Relaxed crystal structures

KLiF2 (I-42d), relaxed in r2SCAN+rVV10:
{"group": "I-42d", "cell": {"a": 5.687, "c": 6.664}, "sites": [["Li", "4a", 0, 0, 0], ["K", "4b", 0, 0, 0.5], ["F", "8d", 0.1474, 0.25, 0.125]]}

RbLiF2 (I-42d), relaxed in r2SCAN+rVV10:
{"group": "I-42d", "cell": {"a": 5.841, "c": 6.965}, "sites": [["Li", "4a", 0, 0, 0], ["Rb", "4b", 0, 0, 0.5], ["F", "8d", 0.1257, 0.25, 0.125]]}

Li2BrCl (I-42d), relaxed in r2SCAN+rVV10:
{"group": "I-42d", "cell": {"a": 5.622, "c": 11.222}, "sites": [["Br", "4a", 0, 0, 0], ["Cl", "4b", 0, 0, 0.5], ["Li", "8d", 0.273, 0.25, 0.125]]}

RbLiI2 (I-42d), relaxed in r2SCAN+rVV10:
{"group": "I-42d", "cell": {"a": 8.355, "c": 8.79}, "sites": [["Li", "4a", 0, 0, 0], ["Rb", "4b", 0, 0, 0.5], ["I", "8d", 0.1713, 0.25, 0.125]]}
